Relaxed structures from a DFT study of Cr at the coincidence interface of Cu(111) with O-terminated α-Al2O3(0001)

They can include metastable forms and reference structures, such as a clean host or a free molecule. Learned potentials proposed many of the starting structures, and made any amorphous part.

A periodic cell (Al32CrCu90O60, net moment 3.3 μB), relaxed in r2SCAN with the first 33 atoms held:
183
Lattice="8.8491 2.1896 0 -6.3208 6.5688 0 -5.0566 1.4597 24.2337" pbc="T T T"
Al -5.668 4.018 20.464
Al -1.266 5.081 20.464
Al -8.868 7.306 20.464
Al -4.425 8.388 20.479
Al -0.605 2.545 20.688
Al 3.775 3.622 20.688
Al -3.803 5.859 20.688
Al 0.632 6.928 20.709
O 2.323 3.228 21.606
O -3.418 7.313 21.606
O -5.859 8.053 21.606
O -2.062 2.115 21.668
O -4.718 2.909 21.668
O -0.275 4.017 21.669
O -2.702 4.812 21.668
O -5.242 5.409 21.669
O -1.436 9.169 21.669
O 1.787 5.976 21.751
O -7.97 6.215 21.751
O -0.77 6.404 21.751
Cu -3.16 3.279 22.769
Cu 0.541 5.309 23.058
Cu -6.769 5.469 23.058
Cu -0.724 7.817 23.058
Cu -5.756 3.238 23.263
Cu -1.898 5.547 23.263
Cu -8.148 7.62 23.263
Cu -0.692 3.242 23.363
Cu 1.855 3.245 23.362
Cu -4.363 5.435 23.363
Cu -5.639 7.639 23.362
Cu -10.747 7.728 23.363
Cu -3.169 7.71 23.362
Cu -3.208 3.269 0.845
Cu 0.576 1.122 1.039
Cu 3.071 1.056 1.016
Cu 1.892 3.249 1.035
Cu -0.699 3.274 1.032
Cu 4.391 3.284 1.042
Cu 6.872 3.286 1.036
Cu -4.464 5.437 1.036
Cu -1.939 5.422 1.04
Cu 0.604 5.451 1.119
Cu 3.142 5.476 1.052
Cu -0.693 7.635 1.115
Cu 1.847 7.667 1.116
Cu -2.005 2.547 3.048
Cu -0.734 0.365 3.098
Cu 0.543 2.547 3.075
Cu 3.08 2.511 3.072
Cu 5.599 2.53 3.104
Cu -3.261 4.694 3.053
Cu -0.726 4.717 3.102
Cu 1.829 4.708 3.109
Cu 4.352 4.715 3.064
Cu -4.532 6.904 3.067
Cu -2.006 6.889 3.093
Cu 0.543 6.907 3.137
Cu 3.071 6.903 3.104
Cu -0.776 1.807 5.114
Cu 1.759 1.788 5.106
Cu 4.297 1.783 5.127
Cu -4.56 3.959 5.122
Cu -2.039 3.98 5.121
Cu 0.497 3.984 5.137
Cu 3.041 3.96 5.127
Cu 5.56 3.978 5.129
Cu -5.83 6.167 5.119
Cu -3.303 6.154 5.114
Cu -0.769 6.166 5.143
Cu 0.502 8.364 5.146
Cu 1.769 6.158 5.151
Cu 0.444 1.051 7.135
Cu -4.607 5.406 7.138
Cu -3.332 7.621 7.132
Cu -2.069 1.055 7.184
Cu -3.338 3.23 7.171
Cu -0.814 3.245 7.17
Cu 1.714 3.236 7.157
Cu 4.262 3.237 7.184
Cu -2.068 5.425 7.172
Cu 0.458 5.43 7.196
Cu 2.988 5.395 7.18
Cu -0.801 7.621 7.177
Cu 1.713 7.611 7.171
Cu -4.648 6.877 9.119
Cu -2.114 2.511 9.227
Cu 0.409 2.47 9.2
Cu 2.928 2.508 9.191
Cu 5.471 2.494 9.242
Cu -3.372 4.669 9.194
Cu -0.835 4.679 9.249
Cu 2.912 6.849 9.169
Cu -7.145 6.862 9.213
Cu -2.114 6.899 9.191
Cu 1.659 4.675 9.251
Cu 4.235 4.704 9.267
Cu 0.369 6.861 9.27
Cu -4.684 5.434 11.054
Cu -3.51 7.593 11.118
Cu -2.085 1.038 11.152
Cu -0.882 3.166 11.222
Cu 1.544 3.169 11.222
Cu 4.097 3.249 11.236
Cu 2.913 5.366 11.241
Cu -2.172 5.491 11.157
Cu 1.651 7.552 11.174
Cu 0.369 5.383 11.399
Cu -1.019 7.716 11.37
Cu -3.303 3.287 11.565
O 0.487 1.583 12.832
O -1.957 2.158 12.788
O -4.675 2.85 12.827
O 2.469 3.291 12.837
O -0.176 3.989 12.827
O -2.713 4.765 12.846
O 1.744 6.022 12.772
O -7.84 6.198 12.835
O -0.717 6.497 12.804
O -1.44 9.157 12.845
O -5.133 5.427 12.888
O -3.385 7.224 12.914
Cr -6.259 6.619 13.672
Al -5.639 3.943 13.803
Al -1.227 5.091 13.772
Al -8.884 7.36 13.792
Al -4.305 8.452 13.77
Al -0.562 2.65 13.989
Al 3.83 3.639 14.009
Al -3.665 5.803 14.006
Al 0.595 6.899 14.004
O -3.482 1.749 15.049
O -1.597 3.733 15.041
O -6.669 5.124 14.972
O 0.152 5.469 15.034
O -4.84 6.973 15.008
O -7.363 7.638 14.971
O -0.339 8.136 15.047
O 0.95 2.835 15.055
O -4.291 4.371 15.061
O 2.809 4.854 15.054
O -2.21 6.11 15.052
O -3.022 8.754 15.072
Al -3.113 3.291 15.923
Al 1.288 4.389 15.926
Al -1.871 7.653 15.922
Al -6.296 6.565 16.137
Al -5.626 3.979 16.401
Al -1.236 5.112 16.375
Al -8.872 7.283 16.399
Al -4.392 8.436 16.388
O -2.142 2.256 17.218
O 2.262 3.394 17.25
O -0.074 4.051 17.246
O -2.747 4.626 17.243
O 1.678 5.761 17.23
O -3.259 7.308 17.216
O -4.48 2.924 17.253
O -5.337 5.528 17.279
O -7.682 6.241 17.277
O -0.9 6.653 17.251
O -5.897 7.924 17.268
O -1.503 9.002 17.256
Al -0.615 2.567 18.132
Al 3.807 3.644 18.144
Al -3.764 5.833 18.133
Al 0.64 6.923 18.147
Al -3.149 3.279 18.59
Al 1.281 4.374 18.599
Al -1.892 7.658 18.597
Al -6.31 6.573 18.683
O -3.667 1.781 19.449
O 0.754 2.867 19.422
O -1.597 3.582 19.444
O -4.191 4.477 19.448
O 2.833 4.703 19.445
O -2.388 6.148 19.442
O -4.738 6.875 19.428
O -2.942 8.859 19.42
O -6.834 5.07 19.486
O 0.24 5.568 19.472
O -7.38 7.76 19.454
O -0.338 7.957 19.475

A periodic cell (Al32Cu90O60), relaxed in r2SCAN with the first 33 atoms held:
182
Lattice="8.8491 2.1896 0 -6.3208 6.5688 0 -5.0566 1.4597 24.2337" pbc="T T T"
Al -5.668 4.018 20.464
Al -1.266 5.081 20.464
Al -8.868 7.306 20.464
Al -4.425 8.388 20.479
Al -0.605 2.545 20.688
Al 3.775 3.622 20.688
Al -3.803 5.859 20.688
Al 0.632 6.928 20.709
O 2.323 3.228 21.606
O -3.418 7.313 21.606
O -5.859 8.053 21.606
O -2.062 2.115 21.668
O -4.718 2.909 21.668
O -0.275 4.017 21.669
O -2.702 4.812 21.668
O -5.242 5.409 21.669
O -1.436 9.169 21.669
O 1.787 5.976 21.751
O -7.97 6.215 21.751
O -0.77 6.404 21.751
Cu -3.16 3.279 22.769
Cu 0.541 5.309 23.058
Cu -6.769 5.469 23.058
Cu -0.724 7.817 23.058
Cu -5.756 3.238 23.263
Cu -1.898 5.547 23.263
Cu -8.148 7.62 23.263
Cu -0.692 3.242 23.363
Cu 1.855 3.245 23.362
Cu -4.363 5.435 23.363
Cu -5.639 7.639 23.362
Cu -10.747 7.728 23.363
Cu -3.169 7.71 23.362
Cu -3.17 3.274 0.858
Cu 0.615 1.129 1.05
Cu 3.114 1.06 1.044
Cu 1.927 3.259 1.05
Cu -0.661 3.281 1.051
Cu 4.43 3.289 1.052
Cu 6.914 3.29 1.059
Cu -4.429 5.445 1.053
Cu -1.904 5.431 1.057
Cu 0.64 5.459 1.134
Cu 3.179 5.483 1.061
Cu -0.655 7.642 1.131
Cu 1.883 7.673 1.133
Cu -0.655 0.376 3.136
Cu 3.155 2.527 3.102
Cu 5.676 2.542 3.134
Cu -1.923 2.558 3.085
Cu 0.619 2.56 3.103
Cu -3.187 4.707 3.081
Cu -0.653 4.733 3.135
Cu 1.902 4.726 3.136
Cu 4.429 4.728 3.084
Cu -4.46 6.915 3.1
Cu -1.931 6.901 3.128
Cu 3.142 6.916 3.137
Cu 0.615 6.921 3.171
Cu 1.87 1.803 5.147
Cu -0.656 1.823 5.167
Cu 4.412 1.801 5.171
Cu -4.448 3.978 5.162
Cu -1.927 4.001 5.167
Cu 0.605 4.007 5.177
Cu 3.152 3.988 5.162
Cu 5.681 3.999 5.165
Cu -5.718 6.177 5.181
Cu -3.195 6.168 5.154
Cu -0.661 6.191 5.197
Cu 1.87 6.181 5.205
Cu 0.62 8.383 5.201
Cu 0.598 1.056 7.204
Cu -3.185 3.26 7.225
Cu -0.674 3.267 7.229
Cu 1.856 3.261 7.191
Cu 4.416 3.272 7.209
Cu -4.45 5.424 7.214
Cu -1.919 5.449 7.236
Cu 3.126 5.446 7.232
Cu -3.178 7.633 7.181
Cu -1.914 1.079 7.251
Cu 0.585 5.462 7.269
Cu -0.633 7.65 7.251
Cu 1.86 7.628 7.275
Cu 0.561 2.484 9.235
Cu 3.126 2.542 9.194
Cu -4.43 6.893 9.214
Cu -1.976 2.502 9.321
Cu 5.652 2.532 9.301
Cu -5.725 4.731 9.305
Cu -3.153 4.698 9.292
Cu -0.654 4.658 9.345
Cu 1.834 4.712 9.266
Cu 4.398 4.758 9.281
Cu -7.026 6.883 9.333
Cu -1.876 6.921 9.252
Cu 0.6 6.887 9.463
Cu 1.769 3.183 11.195
Cu 4.334 3.346 11.22
Cu -5.65 7.506 11.219
Cu -3.12 7.706 11.184
Cu -4.331 5.413 11.258
Cu 3.043 5.381 11.265
Cu -1.901 5.571 11.264
Cu -0.775 2.929 11.365
Cu 0.499 5.226 11.508
Cu -6.816 5.428 11.484
Cu -0.608 7.909 11.489
Cu -3.191 3.226 11.714
O -0.735 6.413 12.739
O -1.969 2.191 12.76
O -2.772 4.814 12.831
O 4.154 5.039 12.842
O 1.752 5.975 12.763
O 0.89 8.311 12.78
O -1.462 9.17 12.845
O 0.394 1.557 12.905
O 2.432 3.262 12.897
O -0.226 3.972 12.888
O -5.235 5.472 12.899
O -3.424 7.226 12.913
Al -5.663 4.012 13.85
Al -1.281 5.082 13.841
Al -8.811 7.342 13.753
Al -4.413 8.395 13.83
Al -0.599 2.562 14.092
Al 3.8 3.619 14.07
Al -3.805 5.859 14.072
Al 0.631 6.937 14.052
O -3.504 1.754 15.019
O -6.691 5.024 15.046
O 0.124 5.466 15.034
O -7.471 7.646 15.03
O -0.383 8.118 15.022
O 0.912 2.837 15.086
O -1.638 3.733 15.064
O -4.301 4.374 15.062
O 2.793 4.836 15.056
O -2.248 6.113 15.052
O -4.799 7.027 15.085
O -3.041 8.749 15.08
Al -3.157 3.279 15.936
Al 1.273 4.381 15.936
Al -6.319 6.566 15.932
Al -1.887 7.66 15.928
Al -5.686 4.01 16.402
Al -1.262 5.108 16.401
Al -8.845 7.291 16.362
Al -4.419 8.39 16.403
O -2.182 2.264 17.248
O -4.519 2.938 17.256
O 2.243 3.372 17.263
O -0.098 4.048 17.263
O -2.77 4.63 17.262
O -5.35 5.547 17.264
O 1.655 5.731 17.267
O -7.688 6.226 17.255
O -0.911 6.648 17.262
O -3.248 7.317 17.259
O -5.936 7.913 17.258
O -1.492 9.01 17.252
Al -0.63 2.551 18.125
Al 3.798 3.639 18.127
Al -3.792 5.837 18.13
Al 0.636 6.934 18.139
Al -3.159 3.278 18.587
Al 1.271 4.372 18.598
Al -6.32 6.572 18.594
Al -1.898 7.656 18.593
O 0.749 2.868 19.439
O -4.758 6.871 19.439
O -2.94 8.858 19.438
O -3.676 1.785 19.466
O -1.607 3.578 19.465
O -4.195 4.473 19.467
O 2.823 4.697 19.466
O -6.837 5.078 19.493
O 0.235 5.566 19.495
O -2.393 6.15 19.465
O -7.379 7.75 19.464
O -0.349 7.956 19.493

A periodic cell (Al32CrCu89O60, net moment 3.5 μB), relaxed in r2SCAN with the first 33 atoms held:
182
Lattice="8.8491 2.1896 0 -6.3208 6.5688 0 -5.0566 1.4597 24.2337" pbc="T T T"
Al -5.668 4.018 20.464
Al -1.266 5.081 20.464
Al -8.868 7.306 20.464
Al -4.425 8.388 20.479
Al -0.605 2.545 20.688
Al 3.775 3.622 20.688
Al -3.803 5.859 20.688
Al 0.632 6.928 20.709
O 2.323 3.228 21.606
O -3.418 7.313 21.606
O -5.859 8.053 21.606
O -2.062 2.115 21.668
O -4.718 2.909 21.668
O -0.275 4.017 21.669
O -2.702 4.812 21.668
O -5.242 5.409 21.669
O -1.436 9.169 21.669
O 1.787 5.976 21.751
O -7.97 6.215 21.751
O -0.77 6.404 21.751
Cu -3.16 3.279 22.769
Cu 0.541 5.309 23.058
Cu -6.769 5.469 23.058
Cu -0.724 7.817 23.058
Cu -5.756 3.238 23.263
Cu -1.898 5.547 23.263
Cu -8.148 7.62 23.263
Cu -0.692 3.242 23.363
Cu 1.855 3.245 23.362
Cu -4.363 5.435 23.363
Cu -5.639 7.639 23.362
Cu -10.747 7.728 23.363
Cu -3.169 7.71 23.362
Cu -3.167 3.284 0.865
Cu 0.62 1.136 1.049
Cu 3.119 1.067 1.048
Cu 1.931 3.266 1.05
Cu -0.659 3.288 1.053
Cu 4.433 3.297 1.057
Cu 6.916 3.298 1.06
Cu -1.902 5.439 1.062
Cu -4.426 5.452 1.056
Cu 0.642 5.466 1.137
Cu 3.183 5.49 1.062
Cu -0.652 7.65 1.135
Cu 1.886 7.678 1.135
Cu -0.65 0.389 3.135
Cu 3.162 2.543 3.105
Cu -1.921 2.576 3.091
Cu 0.625 2.574 3.1
Cu 5.683 2.559 3.142
Cu -3.185 4.728 3.096
Cu -0.651 4.748 3.141
Cu 1.909 4.738 3.137
Cu 4.435 4.746 3.097
Cu -4.454 6.93 3.103
Cu -1.926 6.918 3.138
Cu 3.148 6.927 3.141
Cu 0.62 6.935 3.179
Cu 1.881 1.828 5.145
Cu -0.648 1.847 5.163
Cu 4.422 1.83 5.179
Cu -4.445 4.004 5.186
Cu -1.93 4.032 5.179
Cu 0.61 4.028 5.173
Cu 3.163 4.008 5.174
Cu 5.689 4.024 5.186
Cu -5.709 6.194 5.175
Cu -3.194 6.203 5.176
Cu -0.659 6.214 5.208
Cu 1.88 6.191 5.208
Cu 0.63 8.404 5.207
Cu 0.622 1.073 7.185
Cu -0.685 3.313 7.218
Cu 1.851 3.292 7.191
Cu 4.428 3.302 7.247
Cu -4.445 5.458 7.249
Cu -3.163 7.699 7.205
Cu -1.882 1.1 7.261
Cu -3.182 3.296 7.256
Cu -1.931 5.515 7.264
Cu 0.581 5.484 7.267
Cu 3.125 5.455 7.266
Cu 1.887 7.632 7.26
Cu -0.626 7.691 7.263
Cu 0.507 2.478 9.177
Cu 3.062 2.677 9.245
Cu -4.337 6.97 9.228
Cu -1.941 2.511 9.316
Cu 5.685 2.604 9.332
Cu 1.737 4.721 9.315
Cu -3.137 4.773 9.322
Cu 4.389 4.794 9.312
Cu -6.884 6.827 9.298
Cu -1.874 7.077 9.318
Cu -5.674 4.705 9.355
Cu -0.718 4.754 9.359
Cu 0.611 6.93 9.382
Cu 1.133 2.908 11.345
Cu 2.969 4.513 11.331
Cu -0.966 1.297 11.369
Cu -3.442 1.813 11.376
Cu -1.796 3.693 11.399
Cu -4.267 4.25 11.398
Cu -2.5 6.094 11.369
Cu 2.026 7.479 11.41
Cu -0.459 7.948 11.422
Cu -2.791 8.532 11.423
Cu -5.003 6.857 11.46
Cr 0.363 5.363 11.698
O -0.282 4.015 12.741
O 0.432 1.592 12.805
O -1.994 2.172 12.835
O 2.427 3.23 12.81
O 4.158 5.043 12.823
O -5.206 5.394 12.817
O 1.694 5.931 12.765
O -0.695 6.443 12.788
O -3.454 7.217 12.805
O -1.443 9.194 12.797
O -2.744 4.814 12.856
O 0.972 8.319 12.851
Al -5.668 3.987 13.823
Al -8.832 7.3 13.807
Al -4.409 8.383 13.811
Al -1.301 5.098 13.869
Al 3.814 3.631 14.032
Al -3.806 5.824 14.039
Al -0.616 2.521 14.063
Al 0.643 6.962 14.109
O -3.514 1.735 15.032
O 0.906 2.841 15.025
O -1.624 3.722 15.042
O -4.305 4.358 15.045
O 2.78 4.82 15.024
O -6.672 5.011 15.046
O 0.123 5.456 15.027
O -2.259 6.122 15.047
O -4.805 7.016 15.03
O -7.464 7.635 15.045
O -3.039 8.739 15.029
O -0.388 8.112 15.051
Al -3.154 3.271 15.924
Al 1.272 4.37 15.929
Al -6.31 6.557 15.934
Al -1.899 7.661 15.938
Al -5.681 4.002 16.392
Al -1.26 5.105 16.412
Al -8.844 7.289 16.389
Al -4.421 8.386 16.384
O -2.179 2.267 17.243
O -4.519 2.932 17.243
O 2.245 3.364 17.234
O -0.094 4.036 17.247
O -2.772 4.626 17.245
O -5.344 5.546 17.248
O -3.255 7.315 17.239
O -5.932 7.911 17.236
O 1.654 5.725 17.252
O -7.682 6.217 17.255
O -0.912 6.646 17.259
O -1.501 9.006 17.25
Al -0.627 2.545 18.127
Al 3.793 3.639 18.127
Al -3.791 5.834 18.128
Al 0.638 6.927 18.143
Al -3.159 3.276 18.587
Al 1.27 4.369 18.597
Al -6.318 6.566 18.597
Al -1.898 7.657 18.6
O 0.75 2.864 19.426
O -4.755 6.87 19.426
O -2.945 8.858 19.427
O -3.676 1.782 19.456
O -1.605 3.579 19.454
O -4.196 4.473 19.455
O 2.824 4.696 19.451
O -6.836 5.073 19.483
O 0.234 5.565 19.483
O -2.395 6.147 19.452
O -7.378 7.75 19.452
O -0.346 7.955 19.484

A slab (Al32CrCu89O60, net moment 2.9 μB), relaxed in r2SCAN with the first 33 atoms held:
182
Lattice="8.8491 2.1896 0 -6.3208 6.5688 0 0 0 36.83" pbc="T T F"
Al 1.896 1.819 15.084
Al 6.302 2.927 15.069
Al -1.266 5.081 15.069
Al 3.181 6.208 15.069
Al -0.605 2.545 15.293
Al 3.775 3.622 15.293
Al -3.803 5.859 15.293
Al 0.632 6.928 15.314
O 2.903 0.744 16.211
O 0.462 1.484 16.211
O 2.323 3.228 16.211
O 4.885 2.6 16.274
O -0.275 4.017 16.274
O 6.787 4.305 16.273
O -2.702 4.812 16.273
O 4.131 5.099 16.273
O 3.607 7.599 16.274
O 7.2 1.836 16.356
O 1.787 5.976 16.356
O -0.77 6.404 16.356
Cu 5.689 5.469 17.374
Cu 0.541 5.309 17.663
Cu 2.08 7.659 17.663
Cu -0.724 7.817 17.663
Cu 7.022 3.241 17.867
Cu 3.093 5.428 17.867
Cu -1.898 5.547 17.867
Cu 0.682 1.07 17.967
Cu 3.152 1.141 17.967
Cu -0.692 3.242 17.968
Cu 1.855 3.245 17.967
Cu 4.423 3.349 17.968
Cu -4.363 5.435 17.968
O -3.837 4.145 6.613
Cr 4.337 1.901 6.785
O 5.897 2.506 6.794
O -0.798 3.553 7.263
O 4.053 5.579 7.281
O -1.818 2.44 7.358
Al 7.733 2.842 7.367
O 3.156 3.156 7.39
O 0.99 5.392 7.41
O -0.297 6.209 7.375
O -3.07 7.318 7.412
O 0.464 1.449 7.465
O -3.095 4.981 7.53
O 1.752 7.722 7.453
Al 2.574 6.233 8.049
Al 1.961 1.858 8.261
Al -1.302 4.969 8.307
Al -0.594 2.521 8.822
Al 0.496 7.021 8.862
Al 3.859 3.708 8.956
Al -3.783 5.78 8.995
O 7.739 3.157 9.508
O 2.69 4.886 9.486
O 1.512 0.458 9.611
O 5.803 1.567 9.635
O 0.975 2.883 9.572
O -2.198 6.116 9.613
O 3.268 2.161 9.68
O -1.64 3.735 9.682
O 5.347 4.021 9.678
O 0.071 5.443 9.709
O 2.122 7.16 9.707
O 4.523 6.556 9.776
Al 1.261 4.399 10.541
Al 2.514 8.736 10.54
Al -3.155 3.29 10.587
Al -1.902 7.654 10.597
Al 6.302 2.923 10.793
Al 3.164 6.209 10.949
Al 1.9 1.832 10.964
Al -1.241 5.094 11.001
O 0.382 1.359 11.801
O 7.46 1.861 11.819
O 2.258 3.38 11.814
O 6.672 4.438 11.829
O -3.272 7.303 11.836
O 4.826 2.442 11.851
O -0.087 4.022 11.863
O -2.753 4.637 11.881
O 4.305 5.138 11.876
O 1.661 5.725 11.861
O -0.927 6.635 11.889
O 3.489 7.75 11.864
Al -0.64 2.537 12.725
Al 3.804 3.637 12.728
Al -3.8 5.832 12.745
Al 0.639 6.946 12.728
Al 8.843 2.189 13.186
Al 1.269 4.373 13.201
Al 5.688 5.46 13.195
Al -1.891 7.661 13.211
O 3.374 2.289 14.032
O 0.752 2.86 14.03
O -4.764 6.873 14.033
O -1.055 1.181 14.057
O -1.607 3.575 14.068
O 5.173 3.972 14.072
O -4.195 4.473 14.071
O 2.819 4.692 14.069
O 0.233 5.566 14.094
O -2.399 6.155 14.072
O 2.01 7.267 14.085
O -0.344 7.958 14.097
Cu 0.633 6.929 19.71
Cu -1.93 2.523 19.894
Cu 5.697 2.53 19.902
Cu 8.22 2.516 19.908
Cu -3.123 4.724 19.895
Cu -0.619 4.755 19.898
Cu 1.867 4.755 19.907
Cu 4.42 4.781 19.895
Cu -1.867 6.946 19.905
Cu 3.142 6.932 19.904
Cu 0.617 2.539 19.977
Cu 3.158 2.567 19.975
Cu -4.41 6.922 19.98
Cu 6.947 1.796 21.949
Cu -0.614 6.196 21.945
Cu -0.65 1.798 21.988
Cu 1.891 1.819 22.015
Cu 4.425 1.811 21.984
Cu -1.888 3.993 21.952
Cu 0.631 4.012 21.988
Cu 3.155 4.03 21.983
Cu 5.675 4.001 21.958
Cu -5.694 6.192 21.997
Cu -3.141 6.189 21.986
Cu 1.884 6.213 21.951
Cu 4.431 6.209 21.962
Cu 3.148 1.083 24.041
Cu -0.635 3.276 24.031
Cu 1.9 3.288 24.042
Cu 4.419 3.266 24.028
Cu 6.939 3.261 24.034
Cu -4.429 5.467 24.046
Cu -1.895 5.455 24.021
Cu 0.636 5.471 24.038
Cu 3.16 5.478 24.033
Cu 5.69 5.459 24.02
Cu -0.637 7.642 24.034
Cu 0.619 1.088 24.056
Cu 1.887 7.655 24.062
Cu 3.154 2.538 26.095
Cu 5.683 2.517 26.102
Cu -1.882 2.554 26.085
Cu 0.641 2.577 26.085
Cu 8.208 2.555 26.131
Cu -3.16 4.699 26.085
Cu -0.662 4.738 26.089
Cu 1.907 4.746 26.106
Cu 4.439 4.698 26.07
Cu -4.451 6.924 26.111
Cu -1.94 6.91 26.077
Cu 0.611 6.914 26.128
Cu 3.164 6.912 26.128
Cu -0.549 1.937 28.128
Cu 5.832 3.968 28.111
Cu 0.57 4.145 28.119
Cu 4.477 6.036 28.12
Cu -3.272 6.06 28.116
Cu -0.802 6.204 28.126
Cu 1.886 1.845 28.167
Cu 4.376 1.785 28.163
Cu 6.974 1.82 28.185
Cu 3.186 3.972 28.162
Cu -5.707 6.149 28.187
Cu 1.858 6.209 28.185
Cu -1.91 3.997 29.157
Cu 1.244 0.72 30.238
Cu 5.668 1.796 30.235
Cu 3.146 2.533 30.222
Cu 0.619 3.09 30.184
Cu 7.405 3.533 30.181
Cu 4.889 4.444 30.176
Cu -4.442 4.914 30.176
Cu 2.521 5.083 30.232
Cu 0.149 5.725 30.182
Cu -2.391 6.636 30.182
Cu 1.881 7.644 30.235

A slab (Al32Cu90O60), relaxed in r2SCAN with the first 33 atoms held:
182
Lattice="8.8491 2.1896 0 -6.3208 6.5688 0 0 0 36.83" pbc="T T F"
Al 1.896 1.819 15.084
Al 6.302 2.927 15.069
Al -1.266 5.081 15.069
Al 3.181 6.208 15.069
Al -0.605 2.545 15.293
Al 3.775 3.622 15.293
Al -3.803 5.859 15.293
Al 0.632 6.928 15.314
O 2.903 0.744 16.211
O 0.462 1.484 16.211
O 2.323 3.228 16.211
O 4.885 2.6 16.274
O -0.275 4.017 16.274
O 6.787 4.305 16.273
O -2.702 4.812 16.273
O 4.131 5.099 16.273
O 3.607 7.599 16.274
O 7.2 1.836 16.356
O 1.787 5.976 16.356
O -0.77 6.404 16.356
Cu 5.689 5.469 17.374
Cu 0.541 5.309 17.663
Cu 2.08 7.659 17.663
Cu -0.724 7.817 17.663
Cu 7.022 3.241 17.867
Cu 3.093 5.428 17.867
Cu -1.898 5.547 17.867
Cu 0.682 1.07 17.967
Cu 3.152 1.141 17.967
Cu -0.692 3.242 17.968
Cu 1.855 3.245 17.967
Cu 4.423 3.349 17.968
Cu -4.363 5.435 17.968
O 4.414 5.556 5.829
O -3.422 3.896 6.32
O -1.03 1.417 6.402
O 3.452 5.198 6.659
O -1.691 2.303 7.035
O 1.527 1.669 7.088
O 4.179 2.946 7.3
Al 3.185 1.557 7.428
O -0.645 3.888 7.403
O -2.664 6.385 7.433
O 0.011 6.739 7.424
O -5.262 5.553 7.54
O 1.324 6.013 7.459
Al 0.35 0.572 7.6
Al -1.214 5.45 8.117
Al 3.014 6.241 8.273
Al -0.574 2.76 8.831
Al -3.805 5.819 8.793
Al 4.018 3.522 8.924
O -0.738 0.955 9.013
Al 0.607 7.011 9.093
O 2.806 4.794 9.444
O 4.556 6.449 9.52
O 3.348 2.025 9.555
O 0.922 2.893 9.684
O 5.458 3.957 9.735
O 0.102 5.425 9.656
O -2.204 6.05 9.705
O -4.76 6.934 9.705
O 2.21 7.205 9.704
O 5.906 1.565 9.807
O -1.676 3.708 9.754
Al 0.035 0.041 10.525
Al 1.305 4.366 10.515
Al -3.151 3.274 10.575
Al -1.909 7.593 10.614
Al 1.91 1.823 10.777
Al 6.211 2.903 10.99
Al -1.259 5.055 10.97
Al 3.199 6.21 10.972
O 0.384 1.359 11.787
O 7.485 1.876 11.806
O 2.274 3.362 11.786
O 1.671 5.734 11.816
O 3.044 0.755 11.85
O 4.785 2.425 11.916
O -0.088 4.051 11.895
O 6.676 4.421 11.883
O -2.787 4.619 11.878
O 4.314 5.125 11.85
O -0.921 6.607 11.91
O 3.502 7.727 11.869
Al -0.612 2.542 12.719
Al 3.767 3.639 12.741
Al -3.794 5.847 12.728
Al 0.641 6.935 12.731
Al 0.01 0.007 13.179
Al -3.153 3.277 13.204
Al 1.259 4.363 13.18
Al -1.91 7.654 13.219
O 0.756 2.859 14.034
O -4.761 6.872 14.039
O -1.048 1.175 14.065
O 3.369 2.289 14.057
O -1.604 3.576 14.08
O 5.166 3.977 14.078
O -4.198 4.471 14.078
O 2.811 4.695 14.056
O 0.246 5.565 14.101
O -2.4 6.149 14.08
O 2.011 7.269 14.077
O -0.345 7.958 14.096
Cu 0.631 6.926 19.71
Cu -1.932 2.521 19.893
Cu 5.694 2.527 19.9
Cu 8.217 2.514 19.906
Cu -3.123 4.72 19.893
Cu -0.62 4.752 19.901
Cu 1.866 4.752 19.907
Cu 4.417 4.778 19.894
Cu -1.869 6.944 19.907
Cu 3.139 6.93 19.9
Cu 0.617 2.536 19.979
Cu 3.157 2.564 19.979
Cu -4.41 6.92 19.978
Cu 6.938 1.792 21.945
Cu -0.616 6.191 21.948
Cu 1.881 6.208 21.946
Cu -0.654 1.795 21.985
Cu 1.891 1.81 22.021
Cu 4.422 1.805 21.991
Cu -1.891 3.988 21.955
Cu 0.631 4.005 21.991
Cu 3.15 4.022 21.986
Cu 5.668 3.997 21.955
Cu -5.699 6.19 21.988
Cu -3.143 6.182 21.985
Cu 4.425 6.204 21.955
Cu -0.636 3.269 24.034
Cu 4.412 3.259 24.034
Cu 6.929 3.261 24.029
Cu -1.894 5.448 24.029
Cu -4.44 5.46 24.031
Cu 0.636 5.462 24.042
Cu 3.152 5.469 24.027
Cu 5.678 5.456 24.015
Cu -0.643 7.632 24.044
Cu 1.874 7.654 24.041
Cu 0.61 1.081 24.052
Cu 3.151 1.065 24.053
Cu 1.895 3.271 24.054
Cu 0.63 2.547 26.106
Cu 3.153 2.506 26.106
Cu 5.681 2.514 26.102
Cu -1.895 2.553 26.074
Cu 8.19 2.553 26.116
Cu -3.196 4.725 26.07
Cu -0.63 4.737 26.1
Cu 1.908 4.713 26.114
Cu 4.421 4.697 26.071
Cu -4.467 6.911 26.102
Cu -1.924 6.892 26.116
Cu 0.618 6.91 26.128
Cu 3.125 6.91 26.094
Cu 5.782 3.997 28.111
Cu -1.958 4.087 28.107
Cu 4.359 6.09 28.096
Cu 1.869 1.789 28.184
Cu 4.446 1.783 28.171
Cu 6.983 1.797 28.191
Cu -0.611 1.887 28.173
Cu 3.214 3.896 28.168
Cu 0.617 4.02 28.17
Cu -5.757 6.137 28.166
Cu 1.856 6.106 28.187
Cu -3.293 6.172 28.161
Cu -0.692 6.221 28.191
Cu 3.24 2.216 30.222
Cu 0.731 2.74 30.224
Cu 7.566 3.129 30.245
Cu 0.236 5.348 30.234
Cu -2.207 5.991 30.248
Cu -4.762 6.879 30.222
Cu 2.064 7.336 30.235
Cu -0.557 7.893 30.231
Cu -1.734 3.396 30.322
Cu 5.038 3.972 30.32
Cu -4.173 4.407 30.348
Cu 2.675 4.857 30.257
